Relaxed structures from a DFT study of these cases:
- a Ge dangling bond (backed by two Ge and one O) with added H near the interface of Al2O3 on Ge(001)
- a Ge dangling bond (backed by two Ge and one O) near the interface of Al2O3 on Ge(001)

They can include metastable forms and reference structures, such as a clean host or a free molecule. Learned potentials proposed many of the starting structures, and made any amorphous part.

A periodic cell (Al52Ge96H5O90, charge +1), relaxed in r2SCAN:
243
Lattice="11.3521 0 0 0 11.3521 0 0.9681 0.4424 29.8057" pbc="T T T"
O 8.533 8.751 0.082
Ge 5.021 10.574 0.392
Ge 2.071 1.949 0.494
Ge 4.409 4.223 0.465
Ge 7.489 1.422 0.675
Ge 10.595 4.877 0.7
Ge 1.081 6.533 0.793
Ge 7.475 7.444 0.814
Ge 9.887 9.714 0.864
Ge 3.367 0.323 1.872
Ge 5.985 2.933 1.905
Ge 0.29 3.013 1.867
Ge 3.086 5.734 1.93
Ge 5.845 8.804 1.942
Ge 0.251 8.469 2.05
Ge 8.857 5.852 2.084
Ge 8.776 0.062 2.182
Ge 1.754 10.132 3.186
Ge 4.499 7.246 3.289
Ge 10.287 1.555 3.372
Ge 1.772 4.263 3.409
Ge 7.35 4.409 3.354
Ge 4.647 1.59 3.487
Ge 7.337 9.997 3.527
Ge 10.196 7.24 3.601
Ge 3.148 8.729 4.697
Ge 0.379 0.148 4.766
Ge 8.803 2.977 4.773
Ge 0.285 5.673 4.793
Ge 5.946 5.853 4.766
Ge 5.991 0.132 4.901
Ge 3.169 2.937 4.89
Ge 8.766 8.636 4.967
Ge 1.937 7.016 5.98
Ge 4.588 4.403 6.24
Ge 10.193 10.173 6.223
Ge 1.733 1.533 6.284
Ge 7.407 1.581 6.269
Ge 10.212 4.353 6.264
Ge 7.336 7.204 6.303
Ge 4.532 10.065 6.253
H 0.915 7.884 6.954
Ge 3.143 0.124 7.688
Ge 8.807 0.194 7.706
Ge 0.277 2.952 7.677
Ge 5.981 2.99 7.675
Ge 3.184 5.783 7.689
Ge 8.791 5.786 7.671
Ge 5.94 8.662 7.686
Ge 11.382 8.891 7.926
Ge 4.556 1.561 9.11
Ge 10.229 1.579 9.138
Ge 1.686 4.399 9.091
Ge 7.4 4.383 9.11
Ge 4.536 7.26 9.103
Ge 1.734 10.12 9.149
Ge 7.37 10.09 9.103
Ge 10.128 7.197 9.187
Ge 11.655 0.176 10.542
Ge 3.082 2.948 10.517
Ge 5.977 5.833 10.473
Ge 3.095 8.639 10.521
Ge 5.995 0.176 10.552
Ge 8.795 2.975 10.55
Ge 11.648 5.819 10.56
Ge 8.734 8.668 10.58
Ge 4.552 4.401 11.826
Ge 4.503 10.09 11.884
Ge 10.215 10.124 11.907
Ge 1.683 1.548 12.032
Ge 7.427 1.57 12.028
Ge 10.241 4.354 11.965
Ge 7.315 7.217 11.988
Ge 1.688 7.28 11.992
Ge 5.923 3.049 13.315
Ge 3.168 5.784 13.264
Ge 8.817 5.79 13.336
Ge 5.846 8.681 13.329
Ge 11.612 8.775 13.367
Ge 3.131 11.44 13.405
Ge 8.937 11.527 13.436
Ge 11.542 2.88 13.478
Ge 7.343 10.098 14.618
Ge 4.646 1.497 14.734
Ge 1.798 4.323 14.651
Ge 10.185 7.312 14.697
Ge 7.439 4.332 14.78
Ge 4.454 7.215 14.772
Ge 1.628 10.165 14.929
Ge 10.112 1.644 15.169
Ge 11.756 5.884 15.843
Ge 6.439 0.496 15.999
Ge 6.252 6.068 15.993
Ge 8.55 8.583 16.037
Ge 3.105 2.797 16.108
Ge 2.755 8.367 16.166
Ge 7.904 2.489 16.388
Ge 0.557 0.453 16.576
O 7.465 7.24 16.67
O 1.479 7.066 16.834
H 11.031 5.186 17.005
O 1.762 1.917 17.087
O 6.365 3.145 17.376
O 9.097 9.512 17.381
H 5.929 11.552 17.4
O 3.574 9.14 17.464
O 3.578 3.555 17.645
O 5.769 5.855 17.719
O 8.692 2.331 18.059
O 11.703 11.004 18.086
O 6.467 9.155 18.186
Al 5.238 4.232 18.401
Al 1.829 3.153 18.576
Al 0.988 6.762 18.604
Al 6.589 7.354 18.553
Al 4.775 9.182 18.687
O 1.681 5.09 18.809
Al 7.039 2.414 18.988
O 11.399 3.062 18.979
Al 8.346 9.374 18.992
O 5.77 1.273 19.211
O 1.271 8.334 19.193
O 10.744 6.21 19.333
O 8.133 7.579 19.389
Al 11.692 9.784 19.389
Al 9.858 2.221 19.54
O 5.049 7.682 19.574
O 6.596 3.957 19.729
O 4.356 4.779 19.83
O 10.057 9.165 19.835
O 4.447 10.399 19.924
Al 11.187 4.58 20.039
O 7.696 10.655 20.047
O 2.484 3.009 20.224
Al 6.013 11.293 20.221
Al 2.7 4.925 20.338
Al 9.778 7.436 20.332
O 8.097 1.888 20.351
O 10.252 0.694 20.551
O 9.757 3.738 20.684
O 1.349 10.702 20.695
Al 5.614 4.426 21.14
O 2.947 6.575 21.084
Al 3.087 10.478 21.087
O 1.051 4.966 21.286
Al 4.517 7.496 21.265
Al 8.536 11.662 21.352
Al 8.399 3.118 21.613
Al 11.607 0.442 21.653
O 5.646 6.125 21.699
O 11.161 7.38 21.722
O 8.768 6.97 21.817
Al 2.714 2.388 21.872
Al 1.39 6.615 21.931
O 3.439 0.652 22.02
O 3.506 8.99 21.999
O 6.256 11.524 21.994
O 4.558 3.296 22.061
O 6.237 8.512 22.112
O 0.954 1.897 22.323
O 7.251 4.205 22.347
Al 7.065 6.977 22.285
O 8.809 1.668 22.577
O 8.492 10.337 22.68
Al 4.899 0.602 23.066
Al 10.03 7.098 23.057
Al 6.753 9.868 23.113
O 11.257 10.886 23.153
O 2.567 3.249 23.497
O 1.716 6.704 23.594
Al 4.288 3.46 23.81
Al 3.847 9.064 23.752
O 5.104 10.378 23.874
Al 0.889 2.688 24.049
O 7.389 6.435 23.956
Al 9.747 10.246 23.977
Al 7.109 4.578 24.107
O 10.378 5.781 24.235
O 9.994 8.45 24.181
O 4.825 1.832 24.316
Al 8.858 1.829 24.288
O 10.286 2.888 24.441
O 4.438 7.6 24.383
O 5.302 4.769 24.524
Al 1.039 10.903 24.55
O 7.369 2.754 24.595
O 2.578 10.005 24.634
Al 12.127 5.916 24.725
O 7.136 9.12 24.841
O 9.017 11.566 25.009
O 1.309 1.223 25.05
O 0.869 4.232 25.187
Al 9.932 4.397 25.403
Al 4.908 6.34 25.427
Al 7.646 7.467 25.371
O 11.212 10.061 25.584
O 8.153 4.71 25.687
Al 10.725 8.248 25.939
Al 5.165 1.473 26.057
O 12.021 6.967 26.149
O 6.57 11.734 26.197
Al 7.295 3.242 26.349
Al 6.418 9.975 26.275
O 3.72 0.562 26.448
O 9.049 7.632 26.411
Al 3.244 10.13 26.354
O 6.342 6.885 26.47
O 2.769 3.076 26.641
Al 2.122 1.423 26.744
O 3.781 5.867 26.71
Al 8.386 11.68 26.748
O 5.634 2.991 26.831
O 8.492 2.148 26.963
Al 0.922 3.826 26.96
O 2.767 8.492 26.962
O 4.88 9.595 26.976
O 10.457 4.045 27.06
O 1.695 10.953 27.224
Al 2.158 6.814 27.261
O 7.91 9.959 27.335
Al 11.263 10.569 27.427
O 11.946 2.154 27.498
Al 3.497 4.321 27.582
O 9.983 11.74 27.585
O 10.716 8.902 27.66
Al 10.146 2.27 27.772
O 1.8 5.065 27.87
Al 8.984 8.662 27.934
Al 6.402 6.82 28.272
Al 3.896 8.608 28.428
H 5.542 10.542 28.841
O 6.26 5.18 28.869
O 8.012 7.451 28.897
O 2.638 1.338 28.973
O 2.56 7.314 28.967
Al 2.144 11.021 28.984
H 10.966 5.059 29.136
O 5.258 7.78 29.083
O 11.778 10.798 29.307
O 3.975 3.755 29.357
O 9.645 2.594 29.455
O 3.3 9.902 29.471
O 7.327 0.748 29.657

A periodic cell (Al52Ge96H5O90, net moment 1 μB), relaxed in r2SCAN:
243
Lattice="11.3521 0 0 0 11.3521 0 0.9681 0.4424 29.8057" pbc="T T T"
O 8.538 8.731 0.077
Ge 5.035 10.562 0.409
Ge 2.071 1.948 0.505
Ge 4.415 4.19 0.456
Ge 7.5 1.408 0.684
Ge 10.602 4.867 0.728
Ge 1.091 6.52 0.804
Ge 7.474 7.43 0.824
Ge 9.905 9.685 0.862
Ge 3.364 0.31 1.872
Ge 5.993 2.919 1.913
Ge 0.31 3.023 1.91
Ge 3.096 5.691 1.916
Ge 5.845 8.787 1.961
Ge 8.86 5.844 2.1
Ge 0.26 8.453 2.071
Ge 8.821 0.053 2.162
Ge 1.772 10.12 3.206
Ge 4.487 7.199 3.276
Ge 10.305 1.547 3.389
Ge 7.354 4.395 3.366
Ge 4.634 1.584 3.49
Ge 1.773 4.294 3.457
Ge 7.379 9.991 3.499
Ge 10.202 7.222 3.62
Ge 3.078 8.597 4.677
Ge 0.377 0.123 4.787
Ge 6.045 0.139 4.849
Ge 8.809 2.966 4.778
Ge 5.948 5.841 4.773
Ge 3.175 2.944 4.911
Ge 0.324 5.737 4.869
Ge 8.781 8.639 4.968
Ge 4.744 9.799 5.993
Ge 1.705 7.24 6.24
Ge 1.679 1.588 6.294
Ge 7.422 1.565 6.279
Ge 4.565 4.435 6.259
Ge 10.203 4.369 6.257
Ge 7.376 7.168 6.303
Ge 10.25 10.108 6.254
H 3.778 10.718 6.981
Ge 8.846 0.166 7.697
Ge 0.249 2.993 7.688
Ge 5.98 3.006 7.672
Ge 3.129 5.834 7.67
Ge 8.821 5.78 7.685
Ge 5.993 8.601 7.686
Ge 0.276 8.655 7.667
Ge 2.9 0.374 7.976
Ge 10.227 1.578 9.14
Ge 1.695 4.415 9.1
Ge 7.403 4.391 9.113
Ge 10.207 7.236 9.119
Ge 4.522 7.251 9.098
Ge 7.383 10.092 9.088
Ge 4.584 1.64 9.189
Ge 1.621 10.052 9.166
Ge 8.793 2.977 10.55
Ge 5.976 5.842 10.472
Ge 11.641 5.83 10.549
Ge 3.096 8.657 10.511
Ge 8.77 8.659 10.532
Ge 6.002 0.167 10.559
Ge 3.077 2.991 10.558
Ge 11.617 11.506 10.557
Ge 4.549 4.437 11.856
Ge 4.5 10.092 11.888
Ge 10.18 10.124 11.927
Ge 1.673 1.537 12.023
Ge 7.426 1.576 12.032
Ge 10.243 4.359 11.96
Ge 7.34 7.227 11.961
Ge 1.687 7.289 11.984
Ge 5.922 3.06 13.316
Ge 3.162 5.813 13.282
Ge 8.816 5.792 13.33
Ge 5.859 8.679 13.314
Ge 11.609 8.783 13.362
Ge 3.129 11.447 13.405
Ge 11.54 2.879 13.474
Ge 8.915 11.526 13.453
Ge 1.791 4.33 14.65
Ge 7.324 10.1 14.634
Ge 4.643 1.508 14.731
Ge 10.183 7.316 14.691
Ge 7.446 4.329 14.783
Ge 4.465 7.23 14.779
Ge 1.63 10.166 14.928
Ge 10.114 1.638 15.171
Ge 11.75 5.891 15.842
Ge 6.423 0.505 16.008
Ge 6.256 6.066 15.992
Ge 8.549 8.584 16.036
Ge 3.1 2.805 16.105
Ge 2.764 8.376 16.173
Ge 7.924 2.478 16.388
Ge 0.562 0.448 16.578
O 7.468 7.237 16.682
O 1.481 7.068 16.838
H 11.027 5.201 17.011
O 1.765 1.917 17.093
O 6.373 3.141 17.386
O 9.103 9.505 17.386
H 5.889 11.55 17.396
O 3.564 9.146 17.488
O 3.58 3.555 17.649
O 5.77 5.853 17.721
O 8.7 2.327 18.072
O 11.711 10.999 18.093
O 6.473 9.155 18.192
Al 5.245 4.228 18.4
Al 6.598 7.35 18.546
Al 1.838 3.147 18.576
Al 0.988 6.756 18.599
Al 4.782 9.181 18.693
O 1.684 5.087 18.816
Al 7.047 2.417 18.993
O 11.407 3.057 18.987
Al 8.348 9.372 18.992
O 5.769 1.289 19.239
O 1.269 8.322 19.208
O 10.747 6.204 19.338
O 8.136 7.577 19.394
Al 11.697 9.778 19.391
Al 9.865 2.217 19.544
O 5.058 7.679 19.577
O 6.61 3.963 19.734
O 4.363 4.771 19.834
O 10.06 9.163 19.841
O 4.457 10.397 19.932
Al 11.196 4.576 20.042
O 7.701 10.655 20.049
O 2.49 3.005 20.228
Al 6.02 11.296 20.227
Al 2.706 4.92 20.34
Al 9.782 7.433 20.332
O 8.102 1.885 20.361
O 10.259 0.69 20.557
O 9.768 3.733 20.694
O 1.357 10.696 20.7
Al 5.622 4.421 21.141
O 2.956 6.57 21.088
Al 3.095 10.473 21.09
O 1.058 4.963 21.291
Al 4.526 7.491 21.267
Al 8.542 11.659 21.357
Al 8.409 3.113 21.621
Al 11.614 0.437 21.656
O 5.651 6.119 21.703
O 11.166 7.378 21.724
O 8.774 6.964 21.818
Al 2.724 2.383 21.874
Al 1.396 6.614 21.93
O 3.448 0.647 22.023
O 3.512 8.985 22.002
O 6.267 11.519 22.002
O 4.569 3.289 22.065
O 6.246 8.507 22.114
O 0.963 1.891 22.325
O 7.261 4.203 22.349
Al 7.072 6.971 22.286
O 8.818 1.661 22.585
O 8.501 10.329 22.681
Al 4.907 0.594 23.07
Al 10.035 7.092 23.057
Al 6.762 9.861 23.117
O 11.267 10.88 23.156
O 2.576 3.243 23.498
O 1.72 6.703 23.593
Al 4.297 3.452 23.815
Al 3.853 9.057 23.757
O 5.11 10.369 23.874
O 7.397 6.429 23.956
Al 9.757 10.239 23.979
Al 0.897 2.682 24.051
Al 7.114 4.573 24.108
O 10.383 5.773 24.231
O 9.999 8.443 24.182
O 4.831 1.822 24.32
Al 8.865 1.822 24.297
O 10.293 2.882 24.44
O 4.443 7.589 24.38
O 5.308 4.763 24.527
O 7.373 2.749 24.589
O 2.586 10.002 24.636
Al 1.047 10.899 24.556
Al 12.132 5.912 24.724
O 7.142 9.11 24.842
O 9.024 11.556 25.008
O 1.319 1.219 25.051
O 0.875 4.227 25.182
Al 9.938 4.391 25.399
Al 4.909 6.333 25.432
Al 7.65 7.457 25.375
O 11.216 10.054 25.583
O 8.159 4.704 25.684
Al 10.724 8.241 25.941
Al 5.175 1.461 26.061
O 12.021 6.961 26.146
O 6.579 11.721 26.195
Al 7.304 3.234 26.346
Al 6.426 9.962 26.279
O 9.052 7.622 26.414
Al 3.249 10.126 26.359
O 3.728 0.558 26.455
O 6.346 6.872 26.469
O 2.77 3.074 26.639
O 3.778 5.862 26.709
Al 8.396 11.666 26.749
Al 2.128 1.421 26.753
O 5.649 2.976 26.828
O 8.508 2.137 26.938
Al 0.92 3.822 26.957
O 2.767 8.486 26.957
O 4.885 9.582 26.964
O 10.458 4.042 27.055
O 1.7 10.95 27.219
Al 2.153 6.812 27.266
O 7.92 9.946 27.334
Al 11.27 10.557 27.434
O 11.944 2.15 27.489
Al 3.486 4.32 27.59
O 9.99 11.73 27.587
O 10.72 8.891 27.656
Al 10.148 2.264 27.771
O 1.794 5.064 27.865
Al 8.99 8.649 27.948
Al 6.406 6.802 28.275
Al 3.894 8.595 28.427
O 6.265 5.16 28.86
O 8.011 7.438 28.899
H 5.555 10.529 28.859
O 2.619 1.341 28.978
O 2.55 7.315 28.968
Al 2.15 11.018 28.986
O 5.254 7.761 29.07
H 10.984 5.037 29.162
O 3.975 3.738 29.335
O 11.787 10.77 29.295
O 9.628 2.595 29.44
O 3.314 9.902 29.454
O 7.34 0.733 29.661

A periodic cell (Al52Ge96H5O90, charge -1), relaxed in r2SCAN:
243
Lattice="11.3521 0 0 0 11.3521 0 0.9681 0.4424 29.8057" pbc="T T T"
O 8.518 8.745 0.068
Ge 5.018 10.575 0.421
Ge 2.055 1.958 0.514
Ge 4.395 4.233 0.484
Ge 7.469 1.427 0.685
Ge 10.593 4.886 0.739
Ge 1.076 6.542 0.813
Ge 7.455 7.445 0.829
Ge 9.871 9.709 0.875
Ge 3.356 0.334 1.887
Ge 5.973 2.937 1.923
Ge 0.297 3.036 1.917
Ge 3.075 5.741 1.962
Ge 5.828 8.801 1.976
Ge 8.835 5.853 2.099
Ge 0.235 8.474 2.071
Ge 8.768 0.071 2.187
Ge 1.751 10.14 3.2
Ge 4.486 7.242 3.337
Ge 10.281 1.561 3.388
Ge 7.328 4.42 3.381
Ge 4.625 1.609 3.511
Ge 1.776 4.286 3.468
Ge 7.332 10.004 3.541
Ge 10.175 7.232 3.613
Ge 3.09 8.699 4.723
Ge 0.358 0.14 4.775
Ge 8.796 2.982 4.786
Ge 0.309 5.739 4.838
Ge 5.887 5.803 4.817
Ge 5.978 0.135 4.909
Ge 3.214 2.997 4.948
Ge 8.771 8.656 4.976
Ge 1.65 7.303 6.153
Ge 4.511 10.054 6.241
Ge 1.749 1.531 6.257
Ge 7.396 1.584 6.279
Ge 10.219 4.368 6.258
Ge 7.337 7.188 6.276
Ge 10.234 10.131 6.265
Ge 4.417 4.575 6.414
Ge 5.931 3.034 7.618
Ge 8.818 0.177 7.684
Ge 0.275 2.925 7.656
Ge 8.795 5.788 7.675
Ge 0.263 8.656 7.661
Ge 5.955 8.657 7.662
Ge 3.133 11.463 7.691
Ge 2.803 6.15 7.968
H 1.792 7.099 8.915
Ge 4.584 1.547 9.08
Ge 10.231 1.557 9.123
Ge 1.664 4.317 9.125
Ge 7.405 4.348 9.079
Ge 10.209 7.214 9.103
Ge 4.6 7.285 9.137
Ge 1.707 10.048 9.078
Ge 7.386 10.078 9.085
Ge 6.005 0.161 10.534
Ge 3.102 2.896 10.507
Ge 8.807 2.966 10.532
Ge 6.014 5.808 10.455
Ge 11.636 5.795 10.539
Ge 8.779 8.64 10.517
Ge 3.114 8.661 10.507
Ge 11.675 11.486 10.488
Ge 4.552 4.395 11.801
Ge 4.498 10.103 11.886
Ge 10.226 10.108 11.874
Ge 1.678 1.513 12.009
Ge 7.434 1.562 12.002
Ge 10.232 4.357 11.961
Ge 7.345 7.212 11.954
Ge 1.695 7.272 11.952
Ge 3.166 5.78 13.241
Ge 5.928 3.046 13.293
Ge 8.809 5.779 13.335
Ge 5.863 8.677 13.294
Ge 11.622 8.76 13.344
Ge 3.137 11.445 13.409
Ge 8.945 11.509 13.405
Ge 11.539 2.866 13.453
Ge 1.798 4.311 14.629
Ge 7.352 10.088 14.6
Ge 4.65 1.506 14.727
Ge 4.469 7.208 14.741
Ge 10.187 7.304 14.681
Ge 7.435 4.322 14.778
Ge 1.636 10.153 14.915
Ge 10.123 1.616 15.145
Ge 11.763 5.881 15.822
Ge 6.449 0.497 15.974
Ge 6.248 6.059 15.983
Ge 8.556 8.575 16.026
Ge 3.106 2.799 16.098
Ge 2.776 8.361 16.146
Ge 7.942 2.469 16.363
Ge 0.567 0.433 16.564
O 7.456 7.239 16.679
O 1.491 7.059 16.826
H 11.044 5.19 16.995
O 1.77 1.907 17.089
O 6.373 3.136 17.382
O 9.101 9.494 17.383
H 5.941 11.512 17.363
O 3.577 9.118 17.471
O 3.576 3.553 17.648
O 5.765 5.849 17.718
O 8.704 2.323 18.059
O 11.709 10.998 18.09
O 6.475 9.155 18.2
Al 5.246 4.222 18.391
Al 6.599 7.344 18.534
Al 1.843 3.138 18.565
Al 0.987 6.754 18.581
Al 4.781 9.173 18.686
O 1.68 5.084 18.814
Al 7.046 2.412 18.975
O 11.411 3.051 18.98
Al 8.343 9.367 18.985
O 5.769 1.285 19.236
O 1.264 8.318 19.2
O 10.747 6.202 19.33
O 8.135 7.571 19.39
Al 11.694 9.775 19.382
Al 9.865 2.214 19.53
O 5.057 7.674 19.575
O 6.613 3.956 19.733
O 4.364 4.767 19.829
O 10.058 9.16 19.838
O 4.453 10.391 19.926
Al 11.201 4.573 20.028
O 7.703 10.653 20.047
O 2.49 3.002 20.224
Al 6.019 11.291 20.218
O 8.105 1.882 20.346
Al 2.706 4.918 20.333
Al 9.781 7.43 20.323
O 10.26 0.691 20.554
O 9.768 3.734 20.68
O 1.356 10.692 20.697
Al 5.622 4.419 21.134
O 2.956 6.566 21.087
Al 3.093 10.47 21.087
O 1.057 4.958 21.287
Al 4.525 7.49 21.264
Al 8.543 11.66 21.349
Al 8.404 3.115 21.603
Al 11.616 0.436 21.652
O 5.65 6.118 21.701
O 11.166 7.375 21.719
O 8.774 6.965 21.813
Al 2.723 2.384 21.871
Al 1.394 6.609 21.925
O 3.447 0.647 22.017
O 3.509 8.984 22.002
O 6.264 11.517 21.995
O 4.57 3.289 22.063
O 6.245 8.507 22.108
O 0.964 1.89 22.324
O 7.262 4.208 22.341
Al 7.072 6.971 22.28
O 8.811 1.666 22.575
O 8.5 10.331 22.676
Al 4.906 0.595 23.064
Al 10.035 7.095 23.052
Al 6.76 9.862 23.111
O 11.267 10.885 23.156
O 2.576 3.245 23.496
O 1.716 6.701 23.588
Al 4.297 3.452 23.813
Al 3.848 9.059 23.76
O 5.107 10.369 23.865
O 7.396 6.434 23.95
Al 9.756 10.242 23.976
Al 0.897 2.686 24.052
Al 7.111 4.578 24.1
O 10.38 5.775 24.225
O 9.998 8.447 24.176
O 4.827 1.821 24.316
Al 8.861 1.827 24.288
O 10.291 2.886 24.429
O 4.436 7.587 24.377
O 5.304 4.766 24.523
O 7.369 2.755 24.575
O 2.581 10.01 24.636
Al 1.042 10.909 24.563
Al 12.128 5.916 24.723
O 7.138 9.111 24.835
O 9.02 11.56 24.998
O 1.316 1.229 25.058
O 0.872 4.231 25.18
Al 9.932 4.394 25.392
Al 4.899 6.335 25.436
Al 7.645 7.459 25.373
O 11.208 10.061 25.583
O 8.154 4.708 25.674
Al 10.716 8.249 25.942
Al 5.171 1.461 26.06
O 12.013 6.971 26.139
O 6.575 11.722 26.183
Al 7.3 3.235 26.334
Al 6.42 9.963 26.275
O 9.046 7.63 26.412
Al 3.238 10.136 26.365
O 3.719 0.569 26.457
O 6.34 6.872 26.465
O 2.762 3.089 26.659
O 3.765 5.87 26.711
Al 8.39 11.668 26.741
Al 2.124 1.433 26.775
O 5.653 2.972 26.82
O 8.508 2.139 26.916
O 4.873 9.585 26.942
Al 0.908 3.831 26.959
O 10.447 4.049 27.046
O 2.75 8.497 26.957
O 1.689 10.961 27.224
Al 2.138 6.825 27.27
O 7.915 9.949 27.325
Al 11.262 10.564 27.444
O 11.931 2.16 27.491
Al 3.461 4.343 27.616
O 9.98 11.734 27.58
O 10.715 8.896 27.656
Al 10.136 2.269 27.772
O 1.771 5.082 27.862
Al 8.984 8.656 27.957
Al 6.397 6.811 28.276
Al 3.878 8.601 28.429
O 6.233 5.175 28.865
O 8.001 7.444 28.896
H 5.546 10.534 28.871
O 2.609 1.354 28.973
O 2.552 7.315 28.969
Al 2.132 11.032 28.998
O 5.252 7.785 29.056
H 10.983 5.06 29.169
O 11.767 10.788 29.303
O 9.604 2.597 29.432
O 3.951 3.77 29.357
O 3.299 9.913 29.441
O 7.321 0.744 29.654
